Relaxed structures: CuSn with Zn on 3 of 10 Cu sites and Pb on 2 of 10 Sn sites

The cell and atoms relaxed within their starting symmetry. The learned potential PET-MAD chose the sites of any additives.

The crystal (Cu7Pb2Sn8Zn3), relaxed in r2SCAN:
{"group": "P-1", "cell": {"a": 6.601, "b": 7.386, "c": 8.972, "alpha": 114.06, "beta": 91.58, "gamma": 90.12}, "sites": [["Cu", "1d", 0.5, 0, 0], ["Cu", "2i", 0.0874, 0.1932, 0.4023], ["Cu", "2i", 0.2928, 0.5986, 0.1985], ["Cu", "2i", 0.3921, 0.2907, 0.6078], ["Pb", "2i", 0.4407, 0.3213, 0.3056], ["Sn", "2i", 0.0462, 0.5065, 0.685], ["Sn", "2i", 0.1693, 0.8886, 0.1133], ["Sn", "2i", 0.2539, 0.9127, 0.4872], ["Sn", "2i", 0.3696, 0.2911, 0.9064], ["Zn", "1c", 0, 0.5, 0], ["Zn", "2i", 0.1935, 0.9074, 0.8072]]}
